Relaxed structures: amorphous Si68B32 at 2.021 g/cm³

A learned potential made each cell by melting and quenching, and DFT then relaxed it at 0 K.

A cell of the glass, at a fixed density (32 B and 68 Si atoms), relaxed in r2SCAN+rVV10:
100
Lattice="12.2835 0 0 0 12.2835 0 0 0 12.2835" pbc="T T T"
B 1.319 1.262 0.117
Si 10.169 9.735 0.076
Si 1.679 9.16 0.33
B 0.459 2.868 0.37
Si 0.601 7.075 0.778
Si 10.068 1.564 1.053
Si 7.956 6.639 1.343
Si 2.7 0.538 1.367
Si 6.615 4.565 1.398
Si 8.376 10.544 1.397
Si 4.062 4.517 1.503
Si 9.869 3.86 1.701
Si 10.949 8.25 1.717
B 0.799 3.522 1.828
Si 1.962 10.638 2.201
Si 2.143 5.834 2.346
B 8.047 3.867 2.639
Si 7.816 8.563 2.626
Si 2.907 2.669 2.673
B 9.488 7.289 2.733
Si 9.258 12.269 2.701
Si 12.12 9.859 3.136
B 1.215 4.134 3.246
Si 11.402 4.328 3.514
Si 3.338 9.912 3.936
Si 2.533 7.615 4.002
Si 7.503 0.538 4.201
Si 10.656 6.571 4.291
Si 10.751 11.447 4.308
Si 8.17 2.887 4.459
Si 6.444 8.658 4.554
Si 0.271 8.107 4.693
Si 5.573 10.951 4.652
Si 2.116 3.196 4.874
Si 10.607 2.756 5.157
B 11.658 0.836 5.361
B 1.026 1.414 5.624
Si 4.481 7.503 5.695
Si 9.439 10.318 6.128
Si 3.304 5.022 6.26
Si 8.009 8.354 6.279
Si 3.203 9.481 6.303
B 0.587 12.226 6.265
Si 8.321 0.103 6.362
Si 9.825 6.807 6.65
B 0.101 8.799 6.581
B 2.135 0.693 6.679
Si 7.393 3.516 6.663
Si 4.673 11.232 6.876
Si 10.313 1.233 7.083
B 0.299 10.6 7.105
B 10.58 3.31 7.216
B 10.98 9.719 7.277
Si 5.182 4.118 7.388
B 3.508 0.527 7.526
B 1.544 9.304 7.453
Si 6.05 7.962 7.698
B 11.242 7.967 7.698
Si 7.166 1.431 7.904
Si 8.903 4.925 7.851
B 0.783 7.712 7.897
Si 1.857 5.906 8.018
Si 4.831 1.89 8.354
B 10.629 4.05 8.643
B 11.564 10.727 8.603
Si 0.402 4.083 8.709
Si 5.7 10.126 8.713
B 1.067 10.503 8.681
Si 5.594 5.947 8.866
B 10.774 9.132 8.986
Si 10.821 0.258 9.089
B 1.37 8.817 9.189
Si 2.38 11.945 9.167
B 12.062 7.951 9.377
Si 8.539 0.547 9.643
B 0.802 2.428 9.697
B 12.258 9.685 9.832
Si 3.482 6.259 9.932
Si 7.558 5.197 9.965
Si 7.542 10.683 10.07
B 11.259 4.428 10.246
B 11.951 1.311 10.34
Si 9.213 9.009 10.336
Si 4.009 10.695 10.31
B 1.441 0.974 10.367
Si 2.842 8.599 10.591
Si 4.955 2.331 10.746
Si 11.965 6.403 10.842
B 12.051 3.062 11.029
Si 1.868 2.959 11.263
Si 8.554 6.862 11.309
Si 3.675 4.295 11.426
B 0.355 0.202 11.479
Si 6.975 3.398 11.514
Si 12.269 10.521 11.638
Si 8.284 1.461 11.795
Si 10.123 5.16 11.797
Si 4.61 0.136 11.984
B 11.792 1.514 12.232
Si 6.954 11.77 12.167

A cell of the glass, at a fixed density (32 B and 68 Si atoms), relaxed in r2SCAN+rVV10:
100
Lattice="12.2835 0 0 0 12.2835 0 0 0 12.2835" pbc="T T T"
Si 8.141 7.941 0.138
Si 2.664 5.187 0.366
Si 4.26 3.433 0.526
Si 2.638 8.472 0.507
Si 3.553 10.704 0.492
Si 0.272 0.947 0.874
Si 9.534 10.761 1.178
Si 5.974 4.919 1.372
Si 5.697 10.65 1.476
Si 2.257 12.234 1.747
Si 3.722 1.704 2.214
Si 2.559 6.698 2.194
Si 9.258 8.651 2.25
B 11.588 1.599 2.582
Si 10.659 12.103 2.785
Si 5.663 0.325 2.914
Si 7.647 3.989 2.937
Si 4.911 6.482 2.912
Si 5.419 8.877 3.082
Si 10.297 3.141 3.285
B 2.788 2.725 3.693
Si 11.171 8.198 3.724
Si 0.74 6.663 3.761
Si 7.076 1.892 3.861
Si 11.931 10.48 3.889
Si 7.583 8.99 4.021
Si 1.925 11.32 3.999
Si 0.548 1.816 4.239
B 1.434 3.641 4.428
Si 11.852 4.595 4.414
Si 6.39 5.321 4.575
Si 3.955 10.085 4.601
Si 9.223 1.652 4.803
B 2.994 3.893 4.773
B 4.058 2.63 5.062
Si 5.759 11.549 5.127
Si 7.898 6.959 5.198
B 5.726 2.249 5.374
Si 10.687 12.09 5.401
B 1.631 0.438 5.47
Si 10.176 7.12 5.64
B 7.35 10.309 5.606
B 2.019 4.435 6.002
Si 1.695 6.421 5.988
B 12.233 0.999 6.082
B 11.163 5.369 6.184
B 3.613 3.743 6.283
B 3.76 9.08 6.272
Si 3.137 1.376 6.576
Si 5.46 4.354 6.612
Si 6.837 8.517 6.604
Si 9.089 10.815 6.584
B 3.173 7.577 6.657
Si 8.468 2.561 6.866
B 6.418 2.545 7.045
B 4.939 7.968 6.965
B 1.103 0.21 7.142
Si 5.312 0.618 7.091
B 12.193 6.229 7.143
Si 9.799 4.459 7.323
Si 10.116 8.811 7.3
B 2.737 8.985 7.636
B 0.134 1.617 7.671
Si 2.243 3.563 7.835
B 4.389 9.396 7.905
B 1.819 1.56 8.189
B 0.61 7.282 8.193
Si 5.211 6.079 8.296
Si 0.435 10.856 8.274
B 3.946 7.748 8.36
B 11.816 8.78 8.357
B 1.271 8.974 8.418
B 2.284 7.435 8.507
Si 8.245 8.281 8.657
Si 5.242 10.974 8.831
Si 8.921 11.696 8.821
B 9.981 5.512 8.987
Si 8.845 1.816 9.062
Si 6.544 3.133 9.187
Si 11.316 1.674 9.41
B 3.02 4.611 9.441
B 3.459 6.433 9.444
Si 11.923 5.909 9.587
B 8.812 6.53 9.607
Si 6.985 5.575 9.755
Si 7.333 10.288 9.825
Si 11.078 11.61 9.834
Si 2.621 1.357 10.062
Si 1.73 10.059 10.085
Si 4.258 3.13 10.353
Si 11.29 8.118 10.355
Si 3.537 11.46 10.494
Si 1.359 4.538 10.74
B 9.366 7.58 10.822
Si 0.652 2.234 11.115
Si 3.86 6.853 11.431
Si 6.256 6.442 11.888
Si 0.513 9.19 11.858
Si 7.506 10.227 12.249
Si 11.502 11.19 12.182

A cell of the glass, at a fixed density (32 B and 68 Si atoms), relaxed in r2SCAN+rVV10:
100
Lattice="12.2835 0 0 0 12.2835 0 0 0 12.2835" pbc="T T T"
Si 11.164 8.312 0.002
Si 7.638 10.569 0.027
Si 3.334 11.176 0.388
Si 10.347 2.899 0.547
Si 5.354 9.748 0.502
B 3.841 6.951 0.612
Si 4.357 5.047 0.787
B 9.913 0.936 0.937
Si 8.024 6.048 1.017
Si 11.797 12.14 0.988
Si 6.548 4.294 1.346
Si 1.806 9.497 1.448
B 0.791 1.532 1.496
Si 3.428 3.142 1.702
Si 5.616 2.099 1.78
Si 0.736 5.236 1.845
Si 11.934 3.197 2.148
Si 10.549 8.356 2.232
B 2.365 11.468 2.205
Si 3.349 7.909 2.272
Si 7.862 10.95 2.365
B 0.943 0.22 2.541
B 0.591 10.847 2.488
Si 9.381 0.446 2.799
Si 5.016 9.411 2.981
Si 8.695 7.205 3.104
Si 6.082 0.181 3.152
B 0.489 1.671 3.211
Si 11.769 6.659 3.253
Si 2.216 4.212 3.522
Si 3.885 11.445 3.63
Si 2.08 6.579 3.696
Si 7.264 9.091 3.747
Si 11.918 9.511 3.793
B 0.691 7.73 4.583
Si 0.624 2.913 4.828
Si 10.296 5.967 4.959
Si 9.444 1.341 5.127
Si 7.222 0.217 5.296
Si 10.535 10.078 5.701
Si 8.102 10.219 5.677
Si 10.628 3.561 5.774
Si 3.24 12.191 5.929
B 0.5 7.913 6.243
Si 1.86 1.839 6.561
B 11.134 7.024 6.562
Si 10.435 12.141 6.754
Si 5.425 0.225 6.929
B 11.373 8.731 6.987
Si 2.162 7.557 7.505
Si 1.719 11.002 7.515
B 0.785 9.079 7.627
Si 0.195 0.564 7.664
B 11.354 6.066 7.956
Si 5.563 6.22 8.024
Si 4.365 8.267 8.085
Si 7.909 10.227 8.107
B 10.548 7.66 8.153
Si 10.75 4.17 8.337
Si 5.457 10.534 8.351
Si 2.734 2.974 8.54
B 9.434 11.645 8.544
Si 4.774 4.119 8.634
Si 1.008 5.942 8.678
Si 5.529 1.81 8.771
B 11.7 8.859 8.777
Si 8.762 8.188 8.99
B 0.971 8.164 9.2
Si 3.319 11.699 9.233
Si 7.447 6.314 9.323
B 11.722 7.099 9.354
B 1.319 4.074 9.514
B 3.65 1.392 9.565
Si 8.631 4.251 9.574
B 9.425 0.667 9.724
Si 11.458 1.367 9.716
Si 10.787 10.465 9.674
Si 7.78 1.998 9.85
B 11.979 3.337 9.932
Si 3.834 8.349 10.414
B 1.833 8.529 10.6
B 1.616 5.282 10.727
B 2.797 0.778 10.945
B 2.161 11.488 10.958
Si 0.04 11.826 10.969
Si 5.381 4.434 11.099
Si 9.323 9.242 11.099
B 1.016 3.716 11.178
Si 11.274 6.214 11.213
B 11.548 3.967 11.512
Si 6.475 6.612 11.467
Si 8.927 0.172 11.614
B 2.002 9.935 11.555
Si 9.374 4.768 11.791
Si 2.204 6.869 11.75
Si 6.534 2.559 11.903
B 5.023 7.913 11.934
B 0.529 5.144 12.093
B 0.909 8.65 12.088
Si 1.949 2.224 12.253

A cell of the glass, at a fixed density (32 B and 68 Si atoms), relaxed in r2SCAN+rVV10:
100
Lattice="12.2835 0 0 0 12.2835 0 0 0 12.2835" pbc="T T T"
Si 3.285 0.403 0.036
Si 1.17 1.484 0.208
Si 7.07 4.534 0.369
Si 4.433 2.433 0.646
B 11.205 9.356 0.884
Si 11.797 12.232 0.882
Si 9.355 5.041 1.051
Si 0.2 5.648 1.23
B 10.669 6.738 1.175
Si 3.2 10.657 1.178
Si 2.473 6.224 1.866
Si 1.414 2.454 2.345
B 12.066 8.968 2.273
Si 1.021 11.148 2.342
Si 3.266 3.944 2.443
B 11.494 7.365 2.593
Si 10.17 9.612 2.599
Si 12.024 3.987 2.854
Si 10.841 11.755 3.1
Si 4.158 10.114 3.206
Si 9.691 4.184 3.296
B 12.104 10.093 3.577
Si 2.984 8.008 3.716
Si 1.597 0.65 3.885
Si 9.386 8.315 4.42
Si 11.569 6.907 4.631
Si 0.685 4.94 4.728
Si 3.071 4.556 4.8
Si 9.216 6.04 4.808
Si 3.549 11.94 4.783
Si 10.192 0.524 5.112
Si 9.318 2.681 5.125
B 0.416 9.812 5.148
Si 4.136 6.609 5.156
B 1.734 8.554 5.269
Si 0.142 0.679 5.827
B 0.133 8.228 5.943
Si 2.374 10.357 6.008
Si 9.539 9.875 6.281
B 0.462 11.082 6.433
B 11.559 9.714 6.504
Si 3.969 1.097 6.726
Si 12.062 4.235 6.695
Si 7.763 5.564 6.695
Si 7.736 3.17 6.822
B 10.437 3.2 6.78
Si 3.133 3.319 6.809
Si 5.616 6.655 6.996
Si 1.774 7.918 7.312
Si 9.518 0.101 7.403
B 12.236 2.046 7.377
Si 6.061 1.619 7.666
B 12.06 8.558 7.734
B 1.344 3.27 7.84
B 10.495 1.927 7.931
B 12.209 10.398 7.942
B 1.596 10.928 7.858
B 2.711 9.623 8.041
Si 4.335 4.976 8.133
B 9.261 3.117 8.168
Si 7.999 9.876 8.254
B 0.718 4.751 8.354
Si 2.459 0.368 8.498
Si 2.254 6.034 8.496
Si 7.449 12.196 8.474
Si 6.081 8.476 8.567
B 1.108 9.386 8.717
B 1.063 1.818 8.813
Si 8.855 6.004 8.817
B 11.739 1.29 8.99
Si 10.949 7.322 8.982
Si 11.116 11.623 9.027
B 12.275 5.824 9.332
Si 4.236 9.786 9.435
B 8.936 4.081 9.607
Si 5.32 2.016 9.895
B 5.074 4.494 9.906
Si 9.957 2.155 9.971
B 9.088 9.666 9.969
Si 4.131 12.161 10.111
Si 7.158 7.16 10.21
Si 7.03 3.985 10.314
B 10.32 8.531 10.486
B 10.516 10.445 10.519
Si 1.382 2.865 10.552
Si 8.162 0.663 10.686
Si 1.671 6.72 10.661
Si 1.073 8.973 10.722
Si 3.678 3.366 10.898
Si 0.176 4.783 11.14
Si 10.187 4.136 11.272
Si 5.549 5.847 11.325
B 11.52 9.314 11.53
Si 8.513 8.478 11.594
Si 3.263 9.158 11.601
Si 8.853 10.92 11.664
Si 6.676 2.164 11.965
Si 3.537 6.869 12.149
B 10.818 10.837 12.18
B 10.416 8.009 12.257

A cell of the glass, at a fixed density (32 B and 68 Si atoms), relaxed in r2SCAN+rVV10:
100
Lattice="12.2835 0 0 0 12.2835 0 0 0 12.2835" pbc="T T T"
Si 9.143 7.065 0.294
Si 3.896 0.09 0.534
Si 9.077 11.668 0.488
Si 9.826 1.694 0.6
Si 3.887 5.982 0.671
Si 0.55 7.673 0.675
Si 6.291 3.581 0.822
Si 2.916 8.103 1.141
Si 10.745 5.776 1.349
Si 7.248 7.364 1.435
Si 6.187 9.452 1.542
Si 8.176 2.824 2.01
Si 5.321 4.955 2.399
Si 7.937 10.735 2.483
B 7.088 6.001 2.849
Si 8.897 4.955 2.852
Si 4.204 11.791 2.913
Si 4.297 9.363 2.961
Si 6.428 12.257 3.682
Si 7.135 2.207 4.084
Si 5.143 3.608 4.482
Si 6.833 6.801 4.629
Si 7.675 10.151 4.707
Si 5.731 8.784 4.999
Si 3.387 0.123 5.073
Si 1.517 8.922 5.141
Si 9.318 4.793 5.22
Si 1.009 5.145 5.3
Si 1.38 11.249 5.578
Si 8.557 2.59 6.042
Si 5.639 5.327 5.99
Si 5.6 11.948 5.975
Si 3.971 2.185 6.112
B 7.8 5.873 6.124
Si 11.706 8.327 6.079
Si 11.214 5.925 6.245
Si 11.591 11.734 6.569
Si 8.806 10.379 6.817
Si 9.482 0.515 6.981
B 10.844 9.866 7.023
B 7.244 4.623 7.109
B 5.641 8.92 7.069
Si 1.056 3.742 7.203
Si 1.904 5.993 7.322
Si 2.186 9.678 7.28
Si 5.939 1.588 7.401
B 5.621 10.582 7.474
B 7.372 3.011 7.732
Si 4.198 6.149 7.744
B 7.132 9.715 7.841
B 4.143 9.557 7.906
B 0.907 11.673 7.986
Si 7.919 6.378 8.111
B 12.216 8.996 8.113
Si 2.623 2.309 8.209
B 10.991 5.772 8.28
B 6.646 8.023 8.338
B 4.874 7.96 8.353
B 11.655 10.708 8.432
Si 11.6 3.883 8.733
Si 0.249 7.015 8.694
B 1.624 0.696 8.769
B 7.008 4.378 8.776
Si 9.642 2.332 8.918
B 0.987 10.165 8.885
B 9.192 0.157 9.047
B 5.937 0.442 9.029
B 6.428 10.992 9.018
B 9.647 6.193 9.226
Si 4.311 11.223 9.202
Si 5.183 4.862 9.439
B 7.851 3.061 9.523
B 10.43 11.336 9.51
B 2.12 11.559 9.609
B 4.284 9.038 9.691
B 7.556 12.176 9.678
B 5.717 8.133 9.944
Si 7.653 8.915 9.94
Si 3.635 3.336 10.15
Si 8.923 4.655 10.436
B 5.586 9.987 10.354
Si 0.64 1.239 10.487
Si 9.625 7.893 10.482
B 1.594 10.233 10.538
Si 10.55 0.878 10.577
Si 6.784 1.574 10.595
B 7.189 10.697 10.551
Si 1.346 6.915 10.811
Si 0.347 3.536 10.923
Si 2.808 8.735 11.036
Si 5.455 6.463 11.142
Si 10.342 10.236 11.187
Si 2.288 4.846 11.392
B 7.455 12.076 11.561
Si 4.848 2.135 11.814
Si 1.629 11.837 11.884
Si 7.344 5.421 11.986
Si 0.195 9.941 12.048
Si 5.74 10.982 12.127
Si 10.672 3.849 12.159

A cell of the glass, at a fixed density (32 B and 68 Si atoms), relaxed in r2SCAN+rVV10:
100
Lattice="12.2835 0 0 0 12.2835 0 0 0 12.2835" pbc="T T T"
B 8.292 8.192 0.051
Si 6.122 3.231 0.29
Si 2.556 4.013 0.295
Si 3.471 0.454 0.427
Si 0.255 3.618 0.417
Si 11.409 9.157 0.416
B 12.239 0.167 0.564
Si 10.069 7.257 0.734
B 11.001 11.162 0.699
Si 2.807 6.25 0.869
Si 1.345 10.054 0.986
Si 6.787 11.508 1.112
Si 9.413 2.309 1.275
Si 4.015 2.613 1.35
Si 3.744 9.258 1.64
Si 8.023 9.566 1.666
Si 11.769 1.842 1.754
Si 7.783 4.088 1.81
Si 8.06 6.618 1.771
Si 4.609 11.411 2.013
Si 8.364 0.499 2.297
Si 9.883 10.984 2.311
Si 7.088 8.188 3.372
Si 4.769 2.614 3.583
Si 4.67 8.167 3.695
Si 5.209 0.294 3.939
Si 6.594 4.063 3.942
Si 12.077 1.392 4.138
Si 11.241 11.431 4.211
Si 7.499 0.428 4.453
Si 5.33 6.08 4.935
Si 7.701 2.551 5.494
Si 2.024 1.275 5.562
Si 11.187 8.177 5.563
Si 9.354 11.703 5.621
Si 10.084 1.725 5.692
Si 3.802 2.934 5.738
Si 7.071 7.579 5.703
Si 0.196 10.069 5.688
Si 4.188 9.536 5.761
Si 4.074 11.972 5.871
Si 5.708 1.867 6.693
Si 4.061 5.105 6.8
Si 2.21 10.127 6.99
Si 10.338 9.985 7.103
Si 8.258 6.455 7.363
Si 0.009 7.035 7.369
Si 5.77 8.753 7.414
B 5.159 0.029 7.578
Si 1.738 5.328 7.65
Si 1.147 1.336 7.708
Si 10.946 1.667 7.873
Si 11.341 11.753 8.341
B 5.221 1.45 8.52
B 5.258 5.535 8.533
Si 10.292 6.502 8.47
Si 1.357 8.633 8.524
Si 6.197 10.884 8.479
B 6.97 5.949 8.749
Si 2.45 11.93 8.745
Si 1.637 3.306 8.939
B 5.61 7.302 8.856
B 4.394 0.124 9.349
Si 10.088 8.73 9.271
Si 2.338 6.733 9.394
Si 6.729 2.38 9.465
B 6.436 4.451 9.565
B 4.285 6.511 9.677
Si 10.365 2.812 9.839
B 4.783 1.784 10.148
B 4.799 4.848 10.106
B 0.838 9.821 10.07
Si 9.725 5.069 10.246
B 7.195 11.228 10.232
B 11.849 11.226 10.214
Si 3.518 3.36 10.339
B 7.653 5.451 10.339
B 1.422 11.46 10.399
B 7.615 0.753 10.547
B 5.122 7.831 10.513
B 5.333 11.127 10.539
Si 0.224 2.459 10.645
B 11.556 9.393 10.598
Si 8.612 9.794 10.821
B 0.384 0.401 11.149
B 4.763 0.383 11.142
Si 6.936 7.135 11.193
Si 4.183 9.538 11.229
Si 9.422 1.289 11.323
B 6.163 1.592 11.305
B 6.187 4.83 11.282
B 2.095 10.084 11.298
B 10.483 10.553 11.408
Si 1.189 6.848 11.455
B 0.773 8.824 11.502
B 6.437 12.133 11.503
B 10.983 12.214 11.586
Si 4.644 6.223 11.684
Si 11.407 5.603 11.917
B 1.664 11.898 12.15
